Relaxed structures from a DFT study of the Σ29 (423)[11-2] symmetric tilt grain boundary in bcc Ta

They can include metastable forms and reference structures, such as a clean host or a free molecule. Learned potentials proposed many of the starting structures, and made any amorphous part.

One form of the boundary (Ta82), relaxed in r2SCAN:
82
Lattice="8.0951 0 0 1.3492 7.2656 0 0 0 25.3847" pbc="T T T"
Ta 5.237 3.211 0.183
Ta 3.821 5.732 0.698
Ta 1.129 0.96 0.988
Ta 7.965 3.483 1.201
Ta 6.625 5.976 1.419
Ta 3.809 1.13 1.665
Ta 2.439 3.769 2.372
Ta 6.576 1.51 2.641
Ta 9.254 6.302 2.574
Ta 5.24 4.035 2.755
Ta 3.8 6.348 3.819
Ta 1.165 1.555 3.999
Ta 8.002 4.039 4.018
Ta 3.94 1.851 4.068
Ta 6.624 6.518 4.099
Ta 5.491 3.88 5.333
Ta 6.8 1.248 5.411
Ta 1.413 6.048 5.485
Ta 2.676 3.572 5.801
Ta 4.142 0.922 6.465
Ta 6.994 5.745 6.709
Ta 8.23 3.232 6.831
Ta 1.42 0.773 7.027
Ta 4.142 5.564 7.336
Ta 5.549 3.027 7.891
Ta 6.935 0.519 8.124
Ta 1.531 5.25 8.316
Ta 2.826 2.767 8.623
Ta 4.195 0.252 9.052
Ta 6.933 5.019 9.386
Ta 8.267 2.523 9.629
Ta 1.482 0.008 9.867
Ta 4.189 4.784 10.164
Ta 5.568 2.289 10.599
Ta 8.281 7.051 10.9
Ta 1.498 4.529 11.133
Ta 2.831 2.034 11.399
Ta 5.574 6.803 11.73
Ta 6.943 4.287 12.143
Ta 8.24 1.793 12.414
Ta 2.837 6.557 12.635
Ta 4.207 4.054 12.875
Ta 5.623 1.534 13.39
Ta 8.315 6.306 13.681
Ta 1.48 3.783 13.893
Ta 2.819 1.29 14.112
Ta 5.635 6.136 14.357
Ta 7.005 3.497 15.065
Ta 0.19 0.963 15.266
Ta 2.868 5.756 15.333
Ta 4.205 3.231 15.448
Ta 5.644 0.918 16.511
Ta 1.442 3.227 16.711
Ta 8.279 5.711 16.691
Ta 2.82 0.747 16.792
Ta 5.504 5.415 16.76
Ta 3.953 3.385 18.025
Ta 2.644 6.017 18.103
Ta 8.031 1.218 18.177
Ta 6.769 3.694 18.493
Ta 5.302 6.343 19.157
Ta 2.45 1.52 19.401
Ta 1.215 4.034 19.523
Ta 8.024 6.493 19.719
Ta 5.302 1.702 20.028
Ta 3.895 4.238 20.583
Ta 2.509 6.746 20.817
Ta 7.913 2.016 21.009
Ta 6.619 4.499 21.315
Ta 5.25 7.013 21.745
Ta 2.512 2.247 22.078
Ta 1.177 4.742 22.321
Ta 7.963 7.258 22.56
Ta 5.255 2.482 22.857
Ta 3.876 4.977 23.291
Ta 1.164 0.214 23.593
Ta 7.946 2.737 23.825
Ta 6.613 5.232 24.091
Ta 3.871 0.462 24.422
Ta 2.501 2.979 24.836
Ta 1.204 5.473 25.106
Ta 6.608 0.708 25.328

One form of the boundary (Ta82), relaxed in r2SCAN:
82
Lattice="8.0951 0 0 1.3492 7.2656 0 0 0 25.3855" pbc="T T T"
Ta 8.937 6.158 0.062
Ta 6.253 1.388 0.305
Ta 4.864 3.887 0.639
Ta 3.496 6.4 1.067
Ta 0.852 1.618 1.373
Ta 7.604 4.154 1.567
Ta 6.218 6.661 1.801
Ta 3.463 1.931 2.351
Ta 2.09 4.406 2.66
Ta 8.901 6.867 2.859
Ta 6.314 2.115 2.984
Ta 4.81 4.557 3.229
Ta 3.347 7.206 3.888
Ta 0.737 2.417 4.204
Ta 7.473 4.884 4.28
Ta 4.813 0.252 4.36
Ta 5.952 2.888 5.593
Ta 4.617 5.489 5.624
Ta 7.33 0.406 5.671
Ta 1.843 5.187 5.691
Ta 3.128 2.715 5.868
Ta 4.572 0.401 6.935
Ta 8.585 2.666 7.117
Ta 7.257 5.14 7.05
Ta 1.769 0.134 7.321
Ta 4.49 4.76 8.026
Ta 5.958 2.341 8.272
Ta 8.645 7.112 8.489
Ta 1.81 4.59 8.703
Ta 3.153 2.097 8.994
Ta 5.918 6.842 9.508
Ta 7.288 4.339 9.748
Ta 0.536 1.837 9.969
Ta 3.182 6.61 10.24
Ta 4.55 4.093 10.653
Ta 5.943 1.598 10.984
Ta 8.626 6.368 11.25
Ta 1.844 3.845 11.483
Ta 3.207 1.343 11.785
Ta 5.935 6.113 12.218
Ta 7.293 3.623 12.515
Ta 0.508 1.108 12.755
Ta 3.192 5.878 12.998
Ta 4.58 3.379 13.332
Ta 5.949 0.865 13.76
Ta 8.592 5.648 14.066
Ta 1.84 3.112 14.259
Ta 3.226 0.604 14.494
Ta 5.982 5.334 15.044
Ta 7.354 2.86 15.353
Ta 0.544 0.398 15.552
Ta 3.13 5.15 15.677
Ta 4.634 2.709 15.921
Ta 6.097 0.06 16.581
Ta 8.707 4.849 16.897
Ta 1.971 2.381 16.973
Ta 4.631 7.013 17.053
Ta 4.828 1.777 18.317
Ta 3.492 4.378 18.286
Ta 7.601 2.078 18.384
Ta 2.114 6.859 18.364
Ta 6.316 4.551 18.561
Ta 4.873 6.865 19.628
Ta 2.187 2.126 19.743
Ta 0.859 4.599 19.81
Ta 7.675 7.132 20.013
Ta 4.954 2.506 20.719
Ta 3.487 4.925 20.965
Ta 0.799 0.153 21.182
Ta 7.635 2.675 21.396
Ta 6.292 5.168 21.686
Ta 3.527 0.423 22.201
Ta 2.156 2.926 22.44
Ta 8.908 5.428 22.662
Ta 6.262 0.656 22.933
Ta 4.894 3.172 23.346
Ta 3.501 5.668 23.677
Ta 0.818 0.897 23.943
Ta 7.601 3.42 24.176
Ta 6.238 5.923 24.478
Ta 3.51 1.152 24.911
Ta 2.152 3.642 25.208

One form of the boundary (Ta166), relaxed in r2SCAN:
166
Lattice="8.0951 0 0 2.6984 14.5312 0 0 0 25.6974" pbc="T T T"
Ta 8.265 9.97 0.046
Ta 6.938 2.772 0.067
Ta 5.644 5.235 0.401
Ta 6.916 12.461 0.355
Ta 2.95 0.465 0.581
Ta 4.304 7.731 0.559
Ta 1.591 3.03 0.806
Ta 2.939 10.195 0.764
Ta 9.633 12.687 1.016
Ta 8.246 5.538 1.401
Ta 5.541 0.784 1.645
Ta 6.884 8.02 1.728
Ta 4.232 3.212 1.895
Ta 5.572 10.457 1.866
Ta 3.015 5.692 1.998
Ta 4.277 12.968 2.034
Ta 0.274 0.99 2.139
Ta 1.521 8.117 2.215
Ta 8.113 10.774 2.88
Ta 6.77 3.536 2.968
Ta 2.814 1.199 3.343
Ta 5.496 6.008 3.269
Ta 4.141 8.427 3.313
Ta 6.835 13.272 3.285
Ta 1.481 3.804 3.393
Ta 2.865 10.952 3.359
Ta 9.61 13.509 3.421
Ta 8.002 1.717 4.637
Ta 2.551 6.477 4.62
Ta 3.932 4.035 4.737
Ta 9.32 9.032 4.655
Ta 5.292 11.28 4.742
Ta 3.954 13.72 4.737
Ta 5.196 1.55 4.836
Ta 6.542 8.828 4.793
Ta 7.813 6.355 4.992
Ta 9.15 13.744 5.89
Ta 1.107 4.038 5.977
Ta 2.476 11.3 5.985
Ta 2.488 1.573 6.139
Ta 3.812 8.841 6.094
Ta 5.14 6.36 6.186
Ta 6.427 13.6 6.264
Ta 6.419 3.811 6.365
Ta 7.779 11.029 6.488
Ta 9.153 8.457 7.12
Ta 7.863 1.282 7.191
Ta 2.508 6.02 7.344
Ta 3.844 13.274 7.462
Ta 3.858 3.554 7.586
Ta 5.21 10.775 7.62
Ta 6.472 8.282 7.806
Ta 5.131 1.033 7.876
Ta 7.806 5.782 8.07
Ta 9.173 12.974 8.361
Ta 1.145 3.289 8.59
Ta 2.494 10.486 8.633
Ta 2.51 0.773 8.897
Ta 3.844 8.014 8.852
Ta 5.19 5.542 9.062
Ta 6.482 12.776 9.146
Ta 6.496 3.066 9.376
Ta 7.826 10.272 9.382
Ta 7.869 0.525 9.809
Ta 9.208 7.768 9.765
Ta 2.519 5.292 10.088
Ta 3.843 12.507 10.141
Ta 3.871 2.791 10.366
Ta 5.18 10.023 10.405
Ta 6.494 7.525 10.609
Ta 5.147 0.269 10.655
Ta 7.861 5.058 10.897
Ta 9.196 12.264 10.985
Ta 1.156 2.563 11.256
Ta 2.497 9.758 11.363
Ta 2.512 0.023 11.669
Ta 3.854 7.292 11.664
Ta 5.17 4.802 11.878
Ta 6.489 12.043 11.932
Ta 6.501 2.315 12.143
Ta 7.825 9.543 12.149
Ta 10.558 14.302 12.427
Ta 9.236 7.07 12.458
Ta 2.529 4.561 12.895
Ta 3.855 11.76 12.915
Ta 3.878 2.07 13.204
Ta 5.15 9.296 13.25
Ta 6.49 6.8 13.408
Ta 7.844 14.066 13.429
Ta 7.855 4.337 13.613
Ta 9.203 11.501 13.655
Ta 1.16 1.844 13.865
Ta 2.547 8.993 14.249
Ta 5.253 13.747 14.494
Ta 3.909 6.511 14.576
Ta 5.221 4.074 14.715
Ta 6.562 11.32 14.744
Ta 7.778 8.839 14.847
Ta 6.517 1.563 14.882
Ta 10.519 13.541 14.988
Ta 9.272 6.414 15.064
Ta 2.681 3.757 15.728
Ta 4.023 10.995 15.817
Ta 3.958 1.259 16.133
Ta 5.298 8.523 16.118
Ta 7.929 3.579 16.207
Ta 6.653 6.104 16.161
Ta 9.312 10.727 16.241
Ta 7.979 13.332 16.192
Ta 1.184 1.022 16.269
Ta 1.474 5.499 17.504
Ta 8.243 8.055 17.469
Ta 2.791 12.815 17.485
Ta 6.839 0.812 17.586
Ta 5.502 3.251 17.59
Ta 4.252 5.703 17.642
Ta 6.862 10.496 17.586
Ta 5.597 12.982 17.684
Ta 2.98 8.176 17.84
Ta 1.644 0.787 18.738
Ta 8.317 3.231 18.834
Ta 9.686 10.493 18.826
Ta 6.981 5.69 18.942
Ta 5.653 8.171 19.035
Ta 8.305 12.958 18.988
Ta 4.367 0.932 19.113
Ta 4.374 10.72 19.214
Ta 3.014 3.502 19.337
Ta 1.641 6.074 19.968
Ta 2.931 13.249 20.039
Ta 8.285 8.511 20.192
Ta 6.95 1.257 20.311
Ta 6.936 10.977 20.435
Ta 5.584 3.756 20.468
Ta 4.322 6.249 20.654
Ta 5.663 13.498 20.725
Ta 2.987 8.749 20.918
Ta 1.62 1.557 21.209
Ta 9.649 11.243 21.438
Ta 8.3 4.046 21.482
Ta 6.95 6.517 21.7
Ta 8.283 13.758 21.746
Ta 5.603 8.99 21.911
Ta 4.311 1.755 21.995
Ta 2.968 4.259 22.23
Ta 4.298 11.465 22.225
Ta 1.586 6.764 22.614
Ta 2.924 14.006 22.658
Ta 8.275 9.239 22.937
Ta 6.95 2.024 22.99
Ta 6.923 11.74 23.214
Ta 5.614 4.508 23.254
Ta 4.299 7.006 23.458
Ta 5.646 14.262 23.504
Ta 2.932 9.473 23.746
Ta 1.598 2.267 23.834
Ta 9.637 11.968 24.104
Ta 8.297 4.773 24.211
Ta 6.94 7.239 24.513
Ta 8.282 14.508 24.518
Ta 5.624 9.729 24.727
Ta 4.305 2.488 24.78
Ta 2.969 4.988 24.998
Ta 4.293 12.216 24.992
Ta 0.236 0.229 25.275
Ta 1.557 7.461 25.307

One form of the boundary (Ta84), relaxed in r2SCAN:
84
Lattice="8.0951 0 0 1.3492 7.2656 0 0 0 26.1213" pbc="T T T"
Ta 3.892 2.084 0.271
Ta 2.565 4.588 0.585
Ta 9.277 7.083 1.01
Ta 6.574 2.305 1.252
Ta 5.247 4.826 1.495
Ta 2.565 0.063 1.836
Ta 1.19 2.549 2.13
Ta 7.956 5.076 2.471
Ta 5.26 0.3 2.744
Ta 3.928 2.834 3.08
Ta 2.581 5.368 3.317
Ta 7.901 0.51 3.92
Ta 6.564 3.066 3.947
Ta 5.184 5.659 4.245
Ta 2.591 0.871 4.609
Ta 1.545 3.343 4.761
Ta 7.622 5.25 5.403
Ta 5.234 0.925 5.51
Ta 4.543 3.631 6.124
Ta 2.806 6.162 6.056
Ta 7.651 2.24 6.307
Ta 8.427 6.957 7.257
Ta 2.706 1.648 7.391
Ta 1.493 4.2 7.406
Ta 5.403 6.443 7.487
Ta 6.82 4.209 8.192
Ta 5.4 1.532 8.713
Ta 8.245 1.709 8.853
Ta 4.098 3.977 8.946
Ta 2.796 6.426 8.91
Ta 8.175 6.194 9.831
Ta 1.474 3.709 10.136
Ta 2.875 1.187 10.253
Ta 5.503 5.939 10.52
Ta 6.815 3.436 10.908
Ta 0.178 0.899 11.375
Ta 2.872 5.676 11.598
Ta 4.172 3.171 11.799
Ta 5.507 0.7 12.058
Ta 8.211 5.46 12.487
Ta 1.508 2.933 12.818
Ta 2.885 0.428 13.055
Ta 5.553 5.181 13.332
Ta 6.879 2.678 13.645
Ta 0.167 0.182 14.07
Ta 2.871 4.96 14.313
Ta 4.197 2.44 14.555
Ta 6.879 7.202 14.896
Ta 8.254 4.717 15.191
Ta 1.488 2.19 15.532
Ta 4.184 6.965 15.805
Ta 5.516 4.432 16.141
Ta 6.864 1.898 16.378
Ta 2.88 4.2 17.007
Ta 1.543 6.756 16.98
Ta 4.261 1.607 17.306
Ta 6.853 6.395 17.67
Ta 7.9 3.923 17.822
Ta 1.823 2.016 18.464
Ta 4.21 6.34 18.571
Ta 6.638 1.103 19.116
Ta 4.902 3.635 19.184
Ta 1.793 5.025 19.368
Ta 1.017 0.309 20.317
Ta 4.042 0.822 20.548
Ta 7.951 3.066 20.466
Ta 6.739 5.618 20.452
Ta 2.625 3.057 21.253
Ta 4.044 5.733 21.773
Ta 1.199 5.557 21.914
Ta 6.649 0.84 21.97
Ta 5.346 3.289 22.006
Ta 1.269 1.071 22.892
Ta 7.97 3.556 23.197
Ta 6.569 6.079 23.314
Ta 3.942 1.327 23.58
Ta 2.629 3.829 23.969
Ta 9.266 6.367 24.435
Ta 6.572 1.59 24.659
Ta 5.272 4.095 24.859
Ta 3.937 6.565 25.119
Ta 1.233 1.806 25.547
Ta 7.936 4.333 25.878
Ta 6.559 6.837 26.115

One form of the boundary (Ta166), relaxed in r2SCAN:
166
Lattice="16.1902 0 0 1.3492 7.2656 0 0 0 25.6884" pbc="T T T"
Ta 7.005 0.111 0.174
Ta 15.08 0.098 0.196
Ta 5.662 2.594 0.403
Ta 13.703 2.624 0.488
Ta 4.262 5.091 0.721
Ta 12.302 5.147 0.98
Ta 1.537 0.363 1.169
Ta 9.604 0.343 1.303
Ta 8.344 2.842 1.488
Ta 16.423 2.85 1.486
Ta 7.006 5.368 1.676
Ta 15.095 5.355 1.698
Ta 4.272 0.62 1.877
Ta 12.307 0.564 1.985
Ta 2.851 3.163 2.464
Ta 10.925 3.18 2.606
Ta 1.485 5.632 2.778
Ta 9.596 5.617 2.845
Ta 6.974 0.821 2.989
Ta 15.025 0.83 2.962
Ta 5.706 3.321 3.053
Ta 13.738 3.371 3.096
Ta 4.225 5.779 3.278
Ta 12.124 5.901 3.896
Ta 1.386 1.169 3.983
Ta 9.524 1.147 4.28
Ta 8.204 3.591 4.307
Ta 16.285 3.618 4.296
Ta 14.955 6.079 4.349
Ta 4.209 1.44 4.417
Ta 12.288 1.384 4.415
Ta 6.867 6.098 4.371
Ta 5.282 4.115 5.637
Ta 13.373 4.078 5.65
Ta 14.76 1.607 5.725
Ta 3.962 6.686 5.676
Ta 6.641 1.625 5.767
Ta 9.329 6.427 5.752
Ta 17.356 6.413 5.771
Ta 2.459 3.948 5.932
Ta 10.577 3.947 5.891
Ta 11.841 1.57 6.903
Ta 3.842 1.673 6.985
Ta 14.604 6.386 7.01
Ta 6.553 6.443 7.101
Ta 15.975 3.933 7.172
Ta 7.863 3.998 7.155
Ta 9.119 1.476 7.303
Ta 1.053 1.398 7.359
Ta 11.808 6.142 7.522
Ta 3.769 6.045 8.082
Ta 13.26 3.647 8.242
Ta 5.236 3.626 8.33
Ta 14.641 1.113 8.497
Ta 6.569 1.149 8.566
Ta 9.259 5.91 8.676
Ta 17.276 5.88 8.744
Ta 2.42 3.384 9.029
Ta 10.536 3.407 8.951
Ta 11.869 0.834 9.407
Ta 3.841 0.859 9.548
Ta 14.634 5.614 9.703
Ta 6.581 5.626 9.795
Ta 7.916 3.148 10.011
Ta 15.981 3.127 9.981
Ta 9.181 0.638 10.223
Ta 1.099 0.639 10.272
Ta 11.872 5.415 10.486
Ta 3.824 5.373 10.687
Ta 13.268 2.897 10.9
Ta 5.216 2.869 11.035
Ta 14.643 0.374 11.229
Ta 6.575 0.393 11.315
Ta 1.119 5.132 11.512
Ta 9.226 5.145 11.486
Ta 2.461 2.644 11.811
Ta 10.533 2.642 11.755
Ta 11.902 0.127 12.063
Ta 3.857 0.141 12.19
Ta 14.64 4.893 12.458
Ta 6.582 4.88 12.573
Ta 7.884 2.4 12.841
Ta 15.985 2.406 12.773
Ta 2.459 7.168 13.04
Ta 10.534 7.155 13.018
Ta 11.878 4.672 13.247
Ta 3.836 4.642 13.332
Ta 13.278 2.174 13.565
Ta 5.237 2.119 13.824
Ta 16.002 6.903 14.013
Ta 7.935 6.923 14.147
Ta 1.116 4.416 14.33
Ta 9.196 4.423 14.332
Ta 2.445 1.911 14.542
Ta 10.533 1.898 14.52
Ta 13.268 6.646 14.721
Ta 5.232 6.701 14.829
Ta 14.689 4.103 15.308
Ta 6.615 4.085 15.451
Ta 16.054 1.634 15.622
Ta 7.944 1.649 15.689
Ta 2.515 6.435 15.806
Ta 10.566 6.444 15.833
Ta 3.802 3.895 15.94
Ta 11.834 3.945 15.897
Ta 13.314 1.486 16.122
Ta 5.416 1.365 16.74
Ta 16.153 6.097 16.828
Ta 1.254 3.648 17.14
Ta 8.015 6.119 17.124
Ta 2.584 1.187 17.193
Ta 10.672 1.167 17.215
Ta 9.335 3.675 17.152
Ta 13.331 5.826 17.261
Ta 5.252 5.882 17.26
Ta 13.578 0.58 18.52
Ta 4.167 3.188 18.494
Ta 12.257 3.15 18.481
Ta 8.211 0.838 18.596
Ta 0.183 0.853 18.615
Ta 10.898 5.64 18.611
Ta 2.78 5.658 18.57
Ta 6.962 3.318 18.735
Ta 15.08 3.317 18.776
Ta 5.699 5.696 19.747
Ta 13.697 5.593 19.829
Ta 10.986 0.823 19.945
Ta 2.935 0.879 19.854
Ta 1.565 3.333 20.016
Ta 9.677 3.268 19.999
Ta 8.42 5.79 20.147
Ta 16.486 5.868 20.203
Ta 5.732 1.123 20.366
Ta 13.771 1.22 20.927
Ta 4.28 3.618 21.086
Ta 12.303 3.64 21.174
Ta 2.898 6.153 21.341
Ta 10.971 6.116 21.41
Ta 8.281 1.356 21.52
Ta 0.263 1.386 21.588
Ta 7.003 3.859 21.796
Ta 15.119 3.882 21.874
Ta 5.67 6.432 22.252
Ta 13.698 6.407 22.392
Ta 2.906 1.651 22.547
Ta 10.959 1.64 22.639
Ta 1.558 4.139 22.825
Ta 9.623 4.117 22.856
Ta 8.358 6.628 23.068
Ta 16.44 6.627 23.116
Ta 5.667 1.85 23.33
Ta 13.715 1.893 23.531
Ta 4.272 4.369 23.744
Ta 12.323 4.396 23.879
Ta 2.896 6.892 24.073
Ta 10.965 6.872 24.16
Ta 8.314 2.121 24.33
Ta 16.421 2.134 24.356
Ta 7.006 4.623 24.599
Ta 15.079 4.621 24.655
Ta 5.637 7.139 24.907
Ta 13.682 7.124 25.035
Ta 2.9 2.373 25.302
Ta 10.958 2.385 25.417
Ta 1.554 4.859 25.617
Ta 9.655 4.866 25.686

The cleaved cell (Ta82), relaxed in r2SCAN:
82
Lattice="8.0951 0 0 1.3492 7.2656 0 0 0 38.3847" pbc="T T F"
Ta 5.49 3.674 7.035
Ta 6.895 1.199 7.246
Ta 1.698 5.993 7.572
Ta 2.851 3.39 7.741
Ta 4.274 1.018 7.958
Ta 6.988 5.826 8.281
Ta 8.187 3.332 8.556
Ta 1.48 0.847 8.864
Ta 4.233 5.53 9.02
Ta 5.563 3 9.557
Ta 6.913 0.52 9.83
Ta 1.522 5.285 10.118
Ta 2.86 2.772 10.405
Ta 4.199 0.265 10.691
Ta 6.903 5.043 11.03
Ta 8.253 2.527 11.324
Ta 1.509 0.013 11.612
Ta 4.212 4.789 11.889
Ta 5.557 2.283 12.274
Ta 8.254 7.058 12.578
Ta 1.482 4.541 12.827
Ta 2.829 2.03 13.106
Ta 5.572 6.803 13.42
Ta 6.921 4.292 13.82
Ta 8.215 1.806 14.111
Ta 2.826 6.564 14.338
Ta 4.194 4.046 14.578
Ta 5.603 1.525 15.089
Ta 8.29 6.301 15.37
Ta 1.462 3.784 15.592
Ta 2.802 1.29 15.819
Ta 5.615 6.137 16.058
Ta 6.984 3.508 16.737
Ta 8.258 0.972 16.96
Ta 2.842 5.768 17.025
Ta 4.178 3.241 17.145
Ta 5.622 0.92 18.199
Ta 1.416 3.221 18.407
Ta 8.255 5.709 18.385
Ta 2.8 0.74 18.494
Ta 5.485 5.403 18.461
Ta 3.927 3.366 19.723
Ta 2.622 6.005 19.801
Ta 8.011 1.204 19.873
Ta 6.743 3.68 20.19
Ta 5.273 6.326 20.86
Ta 2.429 1.505 21.104
Ta 1.186 4.023 21.225
Ta 7.997 6.481 21.417
Ta 5.28 1.692 21.733
Ta 3.873 4.225 22.28
Ta 2.493 6.735 22.509
Ta 7.89 2.001 22.705
Ta 6.594 4.482 23.015
Ta 5.234 6.996 23.432
Ta 2.503 2.229 23.766
Ta 1.154 4.732 24.026
Ta 7.935 7.255 24.253
Ta 5.244 2.468 24.575
Ta 3.875 4.968 24.962
Ta 1.147 0.22 25.275
Ta 7.911 2.73 25.539
Ta 6.594 5.221 25.817
Ta 3.88 0.465 26.142
Ta 2.52 2.985 26.487
Ta 1.187 5.468 26.777
Ta 6.591 0.715 27.043
Ta 5.222 3.222 27.356
Ta 3.866 5.713 27.702
Ta 1.183 0.963 27.986
Ta 7.939 3.474 28.264
Ta 6.582 5.97 28.55
Ta 3.885 1.189 28.832
Ta 2.551 3.719 29.367
Ta 9.244 6.305 29.533
Ta 6.508 1.52 29.828
Ta 5.308 4.012 30.104
Ta 3.942 6.473 30.422
Ta 1.172 1.579 30.644
Ta 8.099 4.186 30.816
Ta 6.566 6.639 31.141
Ta 3.826 1.862 31.35

The cleaved cell (Ta82), relaxed in r2SCAN:
82
Lattice="8.0951 0 0 1.3492 7.2656 0 0 0 38.3847" pbc="T T F"
Ta 6.831 1.198 6.815
Ta 1.491 5.971 7.024
Ta 3.056 3.507 7.343
Ta 4.191 0.909 7.521
Ta 6.964 5.807 7.734
Ta 8.335 3.345 8.049
Ta 1.437 0.84 8.338
Ta 4.185 5.626 8.639
Ta 5.576 3.052 8.801
Ta 6.905 0.523 9.331
Ta 1.506 5.297 9.594
Ta 2.868 2.795 9.898
Ta 4.212 0.287 10.193
Ta 6.892 5.042 10.476
Ta 8.228 2.562 10.787
Ta 1.501 0.035 11.097
Ta 4.218 4.78 11.381
Ta 5.56 2.31 11.718
Ta 8.241 7.074 12.045
Ta 1.477 4.55 12.298
Ta 2.833 2.051 12.589
Ta 5.557 6.805 12.889
Ta 6.917 4.297 13.284
Ta 8.208 1.814 13.566
Ta 2.816 6.582 13.819
Ta 4.19 4.059 14.052
Ta 5.594 1.535 14.548
Ta 8.281 6.313 14.845
Ta 1.452 3.794 15.055
Ta 2.803 1.297 15.291
Ta 5.614 6.142 15.532
Ta 6.975 3.513 16.224
Ta 8.256 0.977 16.433
Ta 2.843 5.776 16.498
Ta 4.176 3.251 16.622
Ta 5.614 0.938 17.662
Ta 8.248 5.727 17.846
Ta 1.41 3.243 17.876
Ta 5.472 5.436 17.938
Ta 2.791 0.764 17.967
Ta 3.913 3.4 19.2
Ta 7.998 1.232 19.339
Ta 2.605 6.034 19.271
Ta 6.727 3.704 19.658
Ta 5.249 6.356 20.338
Ta 2.41 1.532 20.575
Ta 1.171 4.048 20.691
Ta 7.979 6.5 20.874
Ta 5.263 1.716 21.202
Ta 3.854 4.247 21.756
Ta 2.476 6.76 21.986
Ta 7.877 2.03 22.173
Ta 6.578 4.505 22.484
Ta 5.213 7.022 22.913
Ta 2.486 2.252 23.232
Ta 1.139 4.756 23.501
Ta 6.564 0.009 23.71
Ta 5.22 2.488 24.042
Ta 3.859 4.985 24.456
Ta 1.128 0.235 24.732
Ta 7.894 2.753 25.002
Ta 6.584 5.251 25.284
Ta 3.847 0.48 25.623
Ta 2.493 2.986 25.956
Ta 1.171 5.481 26.269
Ta 6.565 0.726 26.482
Ta 5.189 3.254 26.811
Ta 3.857 5.714 27.232
Ta 1.178 0.956 27.461
Ta 7.945 3.494 27.741
Ta 6.568 6.001 28.054
Ta 3.835 1.205 28.342
Ta 2.513 3.715 28.858
Ta 1.167 6.256 29.036
Ta 6.526 1.503 29.129
Ta 5.298 4.032 29.608
Ta 3.931 6.464 29.937
Ta 1.059 1.543 30.162
Ta 8.063 4.138 30.413
Ta 6.672 6.829 30.648
Ta 3.798 1.972 30.903
Ta 6.444 2.306 31.569
